Relaxed structures from a DFT study of an O vacancy near the interface of Si4O5N2 on Si(001)

They can include metastable forms and reference structures, such as a clean host or a free molecule. Learned potentials proposed many of the starting structures, and made any amorphous part.

A periodic cell (H6N22O53Si154, charge +2), relaxed in r2SCAN:
235
Lattice="11.5491 0 0 0 11.5491 0 -0.5436 -0.5228 28.8671" pbc="T T T"
O 10.916 7.284 0.14
O 0.401 11.358 0.336
O 3.308 11.336 0.36
Si 9.302 3.839 0.529
Si 10.302 11.42 0.501
O 5.152 6.028 0.607
Si 4.957 11.266 0.614
Si 2.191 3.566 0.662
Si 4.587 7.545 0.653
Si 5.178 3.279 0.81
Si 9.475 7.446 0.977
Si 2.284 7.596 1.013
Si 1.85 11.363 1.14
Si 9.566 1.799 1.819
O 5.566 8.086 1.843
Si 5.478 5.233 2.039
Si 1.807 5.54 2.049
Si 9.554 9.573 1.969
Si 5.495 1.469 2.151
Si 9.403 5.515 2.21
Si 1.841 1.844 2.269
Si 5.544 9.67 2.303
Si 1.823 9.418 2.401
Si 7.593 1.733 3.273
Si 11.351 1.872 3.425
Si 7.412 5.601 3.406
Si 11.409 5.565 3.433
Si 7.626 9.662 3.406
Si 3.663 5.561 3.518
Si 11.337 9.474 3.523
Si 3.709 1.73 3.645
Si 3.691 9.575 3.755
Si 7.509 7.612 4.709
Si 7.592 -0.054 4.837
Si 7.506 3.664 4.75
Si 11.365 7.509 4.825
Si 11.366 11.459 4.811
Si 3.706 3.695 4.941
Si 11.38 3.719 4.882
Si 3.712 7.516 4.894
Si 3.655 11.451 5.08
Si 9.412 7.553 6.145
Si 5.672 -0.1 6.248
Si 9.477 -0.083 6.218
Si 5.655 3.688 6.234
Si 9.419 3.718 6.182
Si 1.744 7.552 6.197
Si 5.655 7.572 6.197
Si 1.673 -0.093 6.275
Si 1.751 3.698 6.252
Si 9.45 9.497 7.527
Si 1.731 1.803 7.639
Si 5.637 1.793 7.626
Si 9.459 1.818 7.598
Si 1.751 5.646 7.592
Si 5.651 5.646 7.569
Si 9.427 5.651 7.553
Si 1.722 9.49 7.556
Si 5.63 9.5 7.571
Si 3.686 1.783 8.949
Si 3.703 5.662 8.93
Si 11.359 5.663 8.937
Si 3.661 9.52 8.89
Si 7.546 9.518 8.933
Si 11.361 9.511 8.918
Si 7.547 1.793 8.982
Si 11.368 1.808 8.982
Si 7.541 5.662 8.961
Si -0.166 -0.136 10.327
Si 3.664 -0.141 10.305
Si 7.534 -0.132 10.349
Si -0.167 3.732 10.31
Si 3.685 3.715 10.284
Si 7.534 3.73 10.307
Si -0.166 7.612 10.285
Si 3.666 7.62 10.271
Si 7.539 7.607 10.297
Si 9.471 7.64 11.648
Si 5.59 7.689 11.629
Si 1.763 -0.14 11.711
Si 5.566 -0.132 11.687
Si 9.472 -0.127 11.709
Si 1.769 3.707 11.662
Si 5.601 3.734 11.654
Si 9.455 3.703 11.654
Si 1.752 7.598 11.673
Si 5.528 5.74 12.886
Si 9.513 5.671 12.896
Si 5.56 1.803 13.026
Si 1.76 5.638 12.989
Si 1.745 1.796 13.068
Si 9.453 1.802 13.064
Si 1.807 9.492 13.104
Si 5.613 9.547 13.128
Si 9.464 9.516 13.101
Si 7.525 5.813 14.075
Si -0.178 5.535 14.337
Si 7.486 1.746 14.389
Si 3.666 1.874 14.45
Si 3.679 5.745 14.359
Si -0.142 9.446 14.447
Si -0.182 1.769 14.466
Si 7.558 9.648 14.526
Si 3.711 9.488 14.554
Si 7.303 3.878 15.282
Si 7.514 7.586 15.619
Si -0.061 7.439 15.683
Si -0.192 -0.189 15.81
Si 3.74 -0.053 15.8
Si 3.594 3.869 15.77
Si -0.253 3.678 15.865
Si 3.684 7.529 15.953
Si 7.621 0.002 16.059
Si 9.041 3.865 16.755
Si 5.616 4.474 16.819
Si 9.477 7.104 16.805
Si 1.752 0.225 16.994
H 1.727 1.722 17.018
Si 5.752 6.834 16.973
Si 1.704 4.452 17.14
Si 1.697 7.027 17.23
Si 5.576 -0.023 17.307
N 9.231 5.442 17.394
Si 9.675 -0.06 17.5
O 8.284 2.768 17.782
O 5.362 10.108 18.161
N 5.635 1.343 18.435
O 6.032 3.96 18.352
O 9.476 10.185 18.446
O 6.248 6.977 18.528
N 9.805 7.598 18.452
O 10.206 1.094 18.556
Si 6.884 2.599 18.624
O 1.992 3.687 18.561
Si 9.653 5.963 18.952
Si 1.835 -0.098 19.305
O 11.051 5.304 19.436
Si 1.777 8.255 19.427
O 3.391 8.622 19.393
Si 9.385 8.905 19.445
Si 4.407 9.895 19.49
N 3.546 -0.146 19.591
Si 4.523 1.281 19.802
N 1.039 1.439 19.925
Si 7.106 7.044 19.906
N 1.15 9.898 19.885
Si 1.912 2.991 20.033
N 7.792 8.638 20.012
Si 10.865 1.273 20.053
O 7.388 2.306 20.121
N 8.435 5.889 20.12
O 1.291 7.023 20.469
N 3.47 2.485 20.577
O 7.529 -0.328 20.78
Si 0.398 5.629 20.762
O 10.372 8.973 20.776
O 5.381 9.639 20.755
O 10.639 -0.077 20.901
O 10.144 2.443 20.917
O 1.29 4.241 20.965
H 6.112 6.828 20.956
Si 6.983 9.719 21.049
Si -0.055 10.116 21.122
Si 7.034 1.156 21.238
N 5.353 1.115 21.349
Si 8.988 5.619 21.725
N 10.731 5.851 21.997
H 2.89 0.489 22.093
Si 3.868 1.579 22.082
O 8.607 4.128 22.212
Si 9.238 2.645 22.271
O 7.989 1.613 22.46
O 8.084 6.679 22.553
O 7.274 9.256 22.587
O 0.662 10.301 22.582
Si 7.21 7.804 23.308
O 5.627 7.405 23.369
O 3.938 2.031 23.649
O 10.153 2.462 23.579
H 1.259 4.738 23.708
Si 10.948 6.155 23.689
O 10.778 7.741 24.035
Si 1.033 10.849 24.096
H 7.051 4.375 24.332
N 0.849 5.46 24.288
O 3.219 8.086 24.337
O 2.524 -0.094 24.374
O 9.638 5.529 24.443
O 0.038 0.505 24.499
Si 4.697 7.508 24.687
Si 3.579 1.022 24.915
Si 10.519 1.638 24.912
N 7.823 7.746 24.911
N 0.872 9.466 25.094
N 7.096 4.947 25.165
Si 8.374 6.081 25.299
Si 10.898 8.741 25.314
O 4.922 0.271 25.425
O 4.585 6.03 25.388
O 9.782 9.899 25.433
Si 2.184 8.488 25.539
O 9.25 0.915 25.618
N 5.371 8.626 25.817
Si 1.336 5.537 25.942
O -0.444 2.719 25.958
Si 7.055 8.833 26.025
N 7.279 10.557 26.03
O 3.028 1.928 26.144
Si 5.723 5.146 26.164
O 1.805 7.06 26.217
Si 8.911 11.01 26.24
O 2.457 4.451 26.383
Si 5.941 -0.075 26.65
O 10.883 7.892 26.689
O 2.939 9.366 26.664
N 5.085 3.671 26.794
N 8.857 6.149 26.93
Si 3.392 3.278 26.996
N -0.011 5.231 26.987
Si 4.443 9.107 27.163
O 6.501 1.301 27.311
Si -0.399 3.586 27.313
O 6.282 6.027 27.424
Si 10.451 6.495 27.397
O 7.447 8.381 27.547
O 9.236 11.001 27.841
Si 6.065 2.752 27.919
Si 7.619 6.795 27.93
N 5.09 10.548 27.88
O 9.825 3.532 28.212
O 4.384 7.907 28.232
O 0.673 2.837 28.257
O 7.384 3.465 28.53
H 1.204 7.316 28.532
N 3.172 2.987 28.729

A periodic cell (H6N22O53Si154, charge +1, net moment 1 μB), relaxed in r2SCAN:
235
Lattice="11.5491 0 0 0 11.5491 0 -0.5436 -0.5228 28.8671" pbc="T T T"
O 10.92 7.283 0.138
O 3.31 11.334 0.344
O 0.404 11.36 0.322
Si 9.306 3.837 0.534
Si 10.306 11.418 0.504
O 5.153 6.03 0.601
Si 4.956 11.262 0.619
Si 2.196 3.568 0.665
Si 4.583 7.545 0.654
Si 5.184 3.284 0.817
Si 9.48 7.447 0.982
Si 2.282 7.599 1.016
Si 1.853 11.363 1.134
Si 9.568 1.797 1.814
O 5.563 8.084 1.842
Si 5.479 5.238 2.038
Si 1.806 5.54 2.042
Si 9.56 9.576 1.965
Si 5.493 1.468 2.144
Si 9.402 5.515 2.208
Si 1.844 1.842 2.258
Si 5.544 9.671 2.296
Si 1.826 9.426 2.395
Si 7.592 1.733 3.269
Si 11.354 1.873 3.421
Si 7.411 5.605 3.406
Si 11.41 5.569 3.432
Si 7.627 9.663 3.399
Si 3.663 5.567 3.517
Si 11.342 9.472 3.522
Si 3.709 1.733 3.643
Si 3.696 9.579 3.752
Si 7.505 3.664 4.745
Si 7.509 7.615 4.706
Si 7.592 -0.053 4.83
Si 11.367 -0.087 4.802
Si 11.363 7.511 4.822
Si 3.707 3.698 4.934
Si 11.381 3.719 4.874
Si 3.71 7.522 4.889
Si 3.654 -0.092 5.074
Si 9.412 7.553 6.145
Si 5.671 -0.1 6.243
Si 9.479 -0.083 6.212
Si 1.751 3.7 6.249
Si 5.654 3.69 6.231
Si 9.419 3.719 6.178
Si 1.743 7.553 6.196
Si 5.654 7.574 6.194
Si 1.673 -0.091 6.271
Si 9.449 9.499 7.525
Si 1.73 1.804 7.634
Si 5.637 1.793 7.622
Si 9.459 1.818 7.594
Si 1.75 5.648 7.59
Si 5.653 5.647 7.567
Si 9.425 5.652 7.551
Si 1.718 9.493 7.551
Si 5.629 9.501 7.568
Si 3.685 1.784 8.945
Si 3.703 5.662 8.929
Si 11.359 5.662 8.937
Si 3.658 9.521 8.885
Si 7.546 9.518 8.932
Si 11.361 9.512 8.917
Si 7.547 1.794 8.981
Si 11.368 1.809 8.981
Si 7.541 5.662 8.962
Si -0.168 -0.135 10.328
Si 3.662 -0.141 10.301
Si 7.533 -0.132 10.35
Si -0.169 3.733 10.312
Si 3.687 3.714 10.283
Si 7.534 3.729 10.309
Si -0.167 7.614 10.286
Si 3.665 7.622 10.269
Si 7.539 7.609 10.298
Si 9.471 7.639 11.649
Si 5.588 7.69 11.626
Si 1.764 -0.14 11.708
Si 5.563 -0.13 11.684
Si 9.471 -0.126 11.712
Si 1.77 3.705 11.66
Si 5.601 3.735 11.655
Si 9.455 3.704 11.656
Si 1.751 7.596 11.672
Si 5.532 5.743 12.887
Si 9.512 5.673 12.902
Si 5.56 1.8 13.027
Si 1.759 5.635 12.992
Si 1.743 1.796 13.07
Si 9.451 1.804 13.069
Si 1.805 9.492 13.102
Si 5.613 9.548 13.128
Si 9.463 9.516 13.104
Si 7.523 5.814 14.075
Si -0.177 5.533 14.337
Si 7.482 1.748 14.388
Si 3.667 1.874 14.448
Si 3.681 5.744 14.355
Si -0.141 9.444 14.444
Si -0.182 1.77 14.465
Si 7.556 9.648 14.526
Si 3.71 9.487 14.552
Si 7.307 3.879 15.286
Si 7.515 7.587 15.624
Si -0.066 7.439 15.682
Si -0.194 -0.19 15.811
Si 3.741 -0.053 15.799
Si 3.595 3.87 15.772
Si -0.258 3.676 15.872
Si 3.684 7.526 15.952
Si 7.622 0.003 16.059
Si 9.042 3.865 16.752
Si 5.616 4.472 16.817
Si 9.476 7.105 16.803
Si 1.752 0.223 16.99
H 1.731 1.72 17.023
Si 5.752 6.831 16.971
Si 1.702 4.449 17.134
Si 1.697 7.024 17.223
Si 5.577 -0.024 17.301
N 9.229 5.444 17.396
Si 9.671 -0.061 17.494
O 8.287 2.768 17.787
O 5.364 10.108 18.164
N 5.637 1.341 18.436
O 6.03 3.959 18.355
O 9.476 10.188 18.449
O 6.243 6.977 18.531
N 9.808 7.599 18.454
O 10.206 1.091 18.556
Si 6.885 2.6 18.621
O 1.993 3.689 18.562
Si 9.654 5.962 18.948
Si 1.835 -0.099 19.298
O 11.05 5.3 19.44
Si 1.776 8.252 19.419
O 3.391 8.623 19.395
Si 9.387 8.905 19.442
Si 4.408 9.895 19.488
N 3.546 -0.147 19.593
Si 4.524 1.28 19.798
N 1.04 1.439 19.925
Si 7.107 7.043 19.903
N 1.15 9.897 19.883
Si 1.912 2.99 20.03
N 7.793 8.637 20.012
Si 10.866 1.271 20.05
O 7.386 2.307 20.122
N 8.438 5.889 20.12
O 1.292 7.022 20.469
N 3.47 2.483 20.576
O 7.529 -0.329 20.783
Si 0.4 5.629 20.761
O 10.371 8.975 20.778
O 5.381 9.639 20.755
O 10.642 -0.076 20.903
O 10.145 2.44 20.917
O 1.292 4.24 20.967
H 6.117 6.827 20.957
Si 6.983 9.717 21.047
Si -0.053 10.116 21.119
Si 7.033 1.156 21.236
N 5.352 1.113 21.349
Si 8.99 5.62 21.723
N 10.733 5.851 21.998
H 2.89 0.487 22.094
Si 3.867 1.578 22.08
O 8.609 4.128 22.212
Si 9.237 2.643 22.27
O 7.987 1.613 22.459
O 8.086 6.678 22.553
O 7.274 9.255 22.587
O 0.664 10.301 22.581
Si 7.213 7.803 23.308
O 5.629 7.403 23.369
O 3.938 2.031 23.647
O 10.149 2.461 23.58
H 1.258 4.736 23.705
Si 10.95 6.155 23.688
O 10.782 7.741 24.035
Si 1.033 10.85 24.095
H 7.055 4.377 24.33
N 0.851 5.458 24.285
O 3.223 8.084 24.334
O 2.523 -0.09 24.374
O 9.64 5.53 24.442
O 0.036 0.505 24.496
Si 4.701 7.506 24.688
Si 3.581 1.024 24.916
Si 10.518 1.638 24.914
N 7.826 7.747 24.91
N 0.875 9.467 25.092
N 7.099 4.948 25.163
Si 8.377 6.082 25.301
Si 10.901 8.741 25.314
O 4.923 0.27 25.421
O 4.588 6.027 25.386
O 9.785 9.899 25.431
Si 2.188 8.488 25.536
O 9.249 0.912 25.617
N 5.373 8.624 25.817
Si 1.339 5.535 25.941
O -0.446 2.719 25.958
Si 7.057 8.832 26.026
N 7.279 10.556 26.027
O 3.031 1.931 26.142
Si 5.726 5.144 26.166
O 1.807 7.059 26.21
Si 8.912 11.008 26.243
O 2.463 4.45 26.378
Si 5.94 -0.077 26.652
O 10.886 7.891 26.687
O 2.944 9.366 26.658
N 5.089 3.67 26.793
N 8.862 6.149 26.93
Si 3.396 3.279 27.002
N -0.008 5.23 26.983
Si 4.446 9.106 27.165
O 6.499 1.301 27.308
Si -0.393 3.585 27.316
O 6.288 6.029 27.42
Si 10.455 6.494 27.398
O 7.452 8.38 27.545
O 9.235 10.997 27.841
Si 6.07 2.753 27.924
Si 7.624 6.794 27.934
N 5.093 10.546 27.878
O 0.691 2.837 28.245
O 9.839 3.535 28.223
O 4.383 7.902 28.227
O 7.398 3.462 28.514
H 1.207 7.317 28.531
N 3.179 2.991 28.729

A periodic cell (H6N22O53Si154), relaxed in r2SCAN:
235
Lattice="11.5491 0 0 0 11.5491 0 -0.5436 -0.5228 28.8671" pbc="T T T"
O 10.918 7.293 0.144
O 3.308 11.326 0.321
O 0.402 11.352 0.3
Si 10.306 11.418 0.494
Si 2.2 3.563 0.645
Si 9.305 3.843 0.562
O 5.154 6.032 0.592
Si 4.951 11.253 0.622
Si 4.576 7.543 0.654
Si 5.199 3.289 0.82
Si 9.476 7.448 0.99
Si 2.275 7.602 1.012
Si 1.851 11.357 1.12
Si 9.563 1.791 1.807
O 5.549 8.078 1.848
Si 5.473 5.241 2.035
Si 1.794 5.535 2.011
Si 9.556 9.581 1.957
Si 5.486 1.463 2.131
Si 1.84 1.835 2.229
Si 9.381 5.52 2.22
Si 5.535 9.67 2.291
Si 1.822 9.433 2.387
Si 7.584 1.728 3.261
Si 11.354 1.865 3.408
Si 7.393 5.613 3.412
Si 11.405 5.568 3.42
Si 7.619 9.661 3.392
Si 3.647 5.569 3.5
Si 11.338 9.466 3.518
Si 3.698 1.732 3.63
Si 3.692 9.58 3.75
Si 7.495 3.66 4.732
Si 7.497 7.616 4.705
Si 7.581 -0.054 4.823
Si 11.358 -0.088 4.792
Si 11.354 7.505 4.811
Si 3.694 3.697 4.911
Si 11.377 3.713 4.853
Si 3.697 7.52 4.875
Si 3.643 -0.085 5.064
Si 9.405 7.539 6.137
Si 5.66 -0.101 6.24
Si 9.471 -0.087 6.206
Si 1.741 3.696 6.234
Si 5.638 3.688 6.211
Si 9.415 3.715 6.158
Si 1.732 7.544 6.188
Si 5.639 7.564 6.187
Si 1.664 -0.096 6.264
Si 9.416 5.637 7.544
Si 1.703 9.486 7.537
Si 9.44 9.486 7.51
Si 1.717 1.805 7.623
Si 5.624 1.802 7.61
Si 9.448 1.822 7.582
Si 1.739 5.638 7.581
Si 5.643 5.634 7.558
Si 5.615 9.49 7.554
Si 3.672 1.787 8.936
Si 3.69 5.648 8.921
Si 11.35 5.647 8.932
Si 3.643 9.509 8.871
Si 7.536 9.49 8.912
Si 11.35 9.498 8.905
Si 7.535 1.816 8.968
Si 11.357 1.81 8.974
Si 7.53 5.631 8.954
Si -0.184 -0.143 10.308
Si 3.651 -0.148 10.275
Si 7.521 -0.133 10.284
Si -0.183 3.726 10.321
Si 3.677 3.709 10.292
Si -0.183 7.601 10.278
Si 3.649 7.61 10.258
Si 7.524 7.572 10.283
Si 7.525 3.728 10.35
Si 5.575 -0.142 11.623
Si 9.452 7.603 11.634
Si 5.573 7.651 11.609
Si 1.755 -0.153 11.681
Si 9.432 -0.129 11.656
Si 1.758 3.699 11.669
Si 5.573 3.726 11.691
Si 9.462 3.705 11.698
Si 1.736 7.587 11.664
Si 5.488 5.741 12.94
Si 5.562 1.743 13.011
Si 1.741 5.634 13.005
Si 9.532 5.68 12.964
Si 9.397 9.514 13.024
Si 1.739 1.773 13.055
Si 9.435 1.76 13.061
Si 1.79 9.49 13.085
Si 5.636 9.541 13.051
Si 7.508 5.818 14.079
Si -0.229 9.471 14.333
Si -0.189 1.714 14.436
Si 7.468 1.736 14.387
Si 3.672 1.793 14.422
Si -0.134 5.566 14.425
Si 3.608 5.752 14.428
Si 3.767 9.494 14.462
Si 7.535 9.638 14.501
Si 7.297 3.879 15.282
Si 7.492 7.586 15.629
Si 3.635 3.779 15.725
Si -0.104 7.567 15.684
Si -0.196 -0.243 15.8
Si 3.692 -0.123 15.817
Si 11.237 3.607 15.828
Si 3.683 7.626 15.952
Si 7.597 -0.014 16.051
Si 9.026 3.872 16.744
Si 5.604 4.465 16.819
Si 9.459 7.138 16.812
H 1.785 1.769 17
Si 1.731 3.264 16.998
Si 5.726 6.836 16.98
Si 1.738 10.776 16.994
Si 1.672 8.303 17.108
Si 5.551 -0.05 17.304
N 9.235 5.456 17.381
Si 9.658 -0.08 17.468
O 8.28 2.776 17.785
O 5.361 10.095 18.201
N 5.631 1.337 18.428
O 6.019 3.955 18.358
O 10.188 1.086 18.524
O 6.243 6.971 18.535
N 9.801 7.603 18.473
O 9.477 10.186 18.454
Si 6.878 2.596 18.61
O 1.982 3.7 18.564
Si 9.651 5.959 18.939
Si 1.824 -0.131 19.291
O 11.035 5.282 19.431
Si 1.772 8.358 19.494
O 3.408 8.634 19.546
Si 9.383 8.914 19.457
Si 4.414 9.913 19.537
N 3.54 -0.128 19.583
Si 4.523 1.287 19.794
N 1.038 1.428 19.843
Si 7.106 7.046 19.907
Si 10.858 1.282 20.005
Si 1.912 2.982 20.027
N 7.786 8.643 20.021
O 7.388 2.309 20.11
N 8.436 5.889 20.117
N 1.168 9.945 20.052
O 1.288 7.021 20.392
N 3.464 2.48 20.588
Si 0.406 5.631 20.724
O 7.553 -0.32 20.793
O 10.348 9.017 20.805
O 5.396 9.69 20.803
O 10.615 -0.028 20.909
O 10.163 2.469 20.877
O 1.295 4.239 20.952
H 6.118 6.831 20.963
Si 7 9.731 21.065
Si 7.044 1.166 21.23
Si -0.095 10.168 21.191
N 5.362 1.123 21.342
Si 9.009 5.629 21.715
N 10.755 5.87 21.985
H 2.906 0.47 22.097
Si 3.875 1.569 22.081
Si 9.268 2.647 22.245
O 8.645 4.135 22.212
O 8.006 1.632 22.443
O 8.101 6.683 22.55
O 7.306 9.264 22.601
O 0.552 10.369 22.676
Si 7.231 7.807 23.311
O 5.644 7.417 23.366
O 10.191 2.428 23.544
O 3.948 2.028 23.645
H 1.285 4.756 23.703
Si 10.968 6.167 23.68
O 10.805 7.753 24.034
Si 1.019 10.883 24.167
H 7.077 4.376 24.322
N 0.864 5.467 24.287
O 3.232 8.088 24.335
O 2.527 -0.082 24.382
O 9.658 5.542 24.434
O 0.07 0.551 24.634
Si 4.712 7.509 24.686
Si 3.59 1.029 24.922
Si 10.496 1.663 24.932
N 7.842 7.745 24.912
N 0.884 9.476 25.125
N 7.116 4.949 25.155
Si 8.394 6.081 25.301
Si 10.908 8.749 25.32
O 4.928 0.267 25.421
O 4.605 6.023 25.369
O 9.794 9.912 25.417
Si 2.202 8.495 25.544
O 9.214 0.919 25.587
N 5.384 8.617 25.819
Si 1.351 5.544 25.946
O 11 2.785 25.968
Si 7.067 8.828 26.028
N 7.28 10.551 26.021
O 3.04 1.942 26.138
Si 5.741 5.14 26.157
O 1.819 7.068 26.213
Si 8.909 11.014 26.233
O 2.479 4.46 26.37
Si 5.943 -0.082 26.656
O 10.882 7.901 26.691
O 2.964 9.373 26.656
N 5.104 3.669 26.785
N 8.874 6.144 26.929
Si 3.408 3.287 27.005
N 0.01 5.25 26.992
Si 4.461 9.101 27.171
O 6.499 1.297 27.304
Si -0.391 3.613 27.339
O 6.299 6.029 27.408
Si 10.462 6.504 27.408
O 7.466 8.376 27.543
O 9.239 11.012 27.825
Si 6.085 2.754 27.923
Si 7.634 6.789 27.935
N 5.105 10.539 27.881
O 0.73 2.829 28.189
O 4.391 7.891 28.223
O 9.899 3.598 28.32
O 7.439 3.45 28.469
H 1.208 7.334 28.527
N 3.195 2.997 28.723
